Relaxed surfaces of Ta2V2C3 (C2/m)

Miller indices refer to the conventional cell with roughly a = 10.3 Å, b = 3.1 Å, c = 5.2 Å, beta = 105.7°. A slab's termination, or an adsorbate's site, needn't be the most stable one. Unless it was free, the lattice is the bulk crystal's, which may come from another functional.

A (31-1) slab with O added as an adsorbate (C12OTa8V8), relaxed in r2SCAN with the first 14 atoms held:
29
Lattice="6.0367 0 0 2.4709 5.9175 0 0 0 21.9209" pbc="T T F"
C 2.75 2.899 6.335
C 5.791 3.005 6.305
C 2.499 5.913 6.278
V 1.192 1.625 6.445
Ta 4.39 1.413 6.505
Ta 4.166 4.477 6.506
V 7.336 4.297 6.624
V 5.725 3.037 8.431
Ta 0.185 0.07 8.614
C 4.477 1.438 8.583
C 4.216 4.411 8.594
C 7.226 4.39 8.622
Ta 2.743 2.822 8.674
V 5.724 5.759 8.804
V 4.138 4.504 10.58
Ta 4.673 1.499 10.751
Ta 7.228 4.24 10.832
C 5.677 5.817 10.837
C 2.66 5.87 10.792
C 2.949 2.889 10.856
V 1.732 1.273 11.019
V 0.081 0.081 12.785
Ta 5.682 5.64 12.949
C 4.686 1.336 13.026
Ta 3.132 2.936 12.954
C 1.661 1.33 13.146
V 6.23 2.778 13.087
C 7.511 4.344 13.119
O 4.792 3.972 13.854

A (31-1) slab with O added as an adsorbate (C12OTa8V8), relaxed in r2SCAN with the first 14 atoms held:
29
Lattice="6.0367 0 0 2.4709 5.9175 0 0 0 21.9209" pbc="T T F"
C 2.75 2.899 6.335
C 5.791 3.005 6.305
C 2.499 5.913 6.278
V 1.192 1.625 6.445
Ta 4.39 1.413 6.505
Ta 4.166 4.477 6.506
V 7.336 4.297 6.624
V 5.725 3.037 8.431
Ta 0.185 0.07 8.614
C 4.477 1.438 8.583
C 4.216 4.411 8.594
C 7.226 4.39 8.622
Ta 2.743 2.822 8.674
V 5.724 5.759 8.804
V 4.144 4.492 10.561
Ta 4.674 1.5 10.772
C 2.939 2.895 10.85
Ta 7.221 4.261 10.813
C 2.659 5.845 10.819
C 5.67 5.821 10.84
V 1.701 1.281 10.997
V 2.608 5.878 12.85
Ta 3.078 2.985 12.935
Ta 5.663 5.741 12.936
V 6.255 2.626 12.999
C 1.649 1.387 13.094
C 4.668 1.394 13.12
C 7.302 4.291 13.097
O 4.079 4.607 13.734

A (31-1) slab with OH added as an adsorbate (C12HOTa8V8), relaxed in r2SCAN with the first 14 atoms held:
30
Lattice="6.0367 0 0 2.4709 5.9175 0 0 0 21.9209" pbc="T T F"
C 2.75 2.899 6.335
C 5.791 3.005 6.305
C 2.499 5.913 6.278
V 1.192 1.625 6.445
Ta 4.39 1.413 6.505
Ta 4.166 4.477 6.506
V 7.336 4.297 6.624
V 5.725 3.037 8.431
Ta 0.185 0.07 8.614
C 4.477 1.438 8.583
C 4.216 4.411 8.594
C 7.226 4.39 8.622
Ta 2.743 2.822 8.674
V 5.724 5.759 8.804
V 4.144 4.498 10.602
Ta 4.672 1.515 10.742
Ta 7.22 4.238 10.821
C 5.678 5.822 10.834
C 2.65 5.862 10.785
C 2.936 2.887 10.853
V 1.722 1.265 10.995
V 0.073 0.067 12.756
Ta 3.053 2.911 12.933
Ta 5.723 5.695 12.933
C 4.665 1.365 13.044
C 1.636 1.331 13.121
V 6.234 2.729 13.066
C 7.476 4.342 13.151
O 4.782 3.995 14.106
H 4.864 3.924 15.063

A (31-1) slab with OH added as an adsorbate (C12HOTa8V8), relaxed in r2SCAN with the first 14 atoms held:
30
Lattice="6.0367 0 0 2.4709 5.9175 0 0 0 21.9209" pbc="T T F"
C 2.75 2.899 6.335
C 5.791 3.005 6.305
C 2.499 5.913 6.278
V 1.192 1.625 6.445
Ta 4.39 1.413 6.505
Ta 4.166 4.477 6.506
V 7.336 4.297 6.624
V 5.725 3.037 8.431
Ta 0.185 0.07 8.614
C 4.477 1.438 8.583
C 4.216 4.411 8.594
C 7.226 4.39 8.622
Ta 2.743 2.822 8.674
V 5.724 5.759 8.804
V 4.145 4.497 10.606
Ta 4.669 1.513 10.748
C 2.933 2.893 10.845
Ta 7.228 4.266 10.81
C 5.672 5.833 10.835
C 2.653 5.854 10.813
V 1.693 1.279 10.976
V 2.584 5.89 12.834
Ta 3.029 2.969 12.925
Ta 5.705 5.764 12.931
V 6.244 2.643 12.956
C 1.646 1.375 13.062
C 4.663 1.395 13.104
C 7.31 4.298 13.137
O 4.033 4.653 14.057
H 3.884 4.783 15

A (31-1) slab with OH added as an adsorbate (C12HOTa8V8), relaxed in r2SCAN with the first 14 atoms held:
30
Lattice="6.0367 0 0 2.4709 5.9175 0 0 0 21.9209" pbc="T T F"
C 2.75 2.899 6.335
C 5.791 3.005 6.305
C 2.499 5.913 6.278
V 1.192 1.625 6.445
Ta 4.39 1.413 6.505
Ta 4.166 4.477 6.506
V 7.336 4.297 6.624
V 5.725 3.037 8.431
Ta 0.185 0.07 8.614
C 4.477 1.438 8.583
C 4.216 4.411 8.594
C 7.226 4.39 8.622
Ta 2.743 2.822 8.674
V 5.724 5.759 8.804
V 4.145 4.458 10.647
Ta 4.637 1.523 10.754
Ta 7.237 4.25 10.808
C 5.657 5.83 10.817
C 2.653 5.858 10.792
C 2.929 2.891 10.859
V 1.681 1.315 10.984
V 0.056 0.023 12.771
V 6.217 2.685 12.909
Ta 5.704 5.786 12.892
C 4.664 1.407 13.046
C 1.602 1.305 13.119
C 7.321 4.34 13.115
Ta 3.018 2.924 13.174
O 3.345 3.232 15.054
H 2.825 3.807 15.618
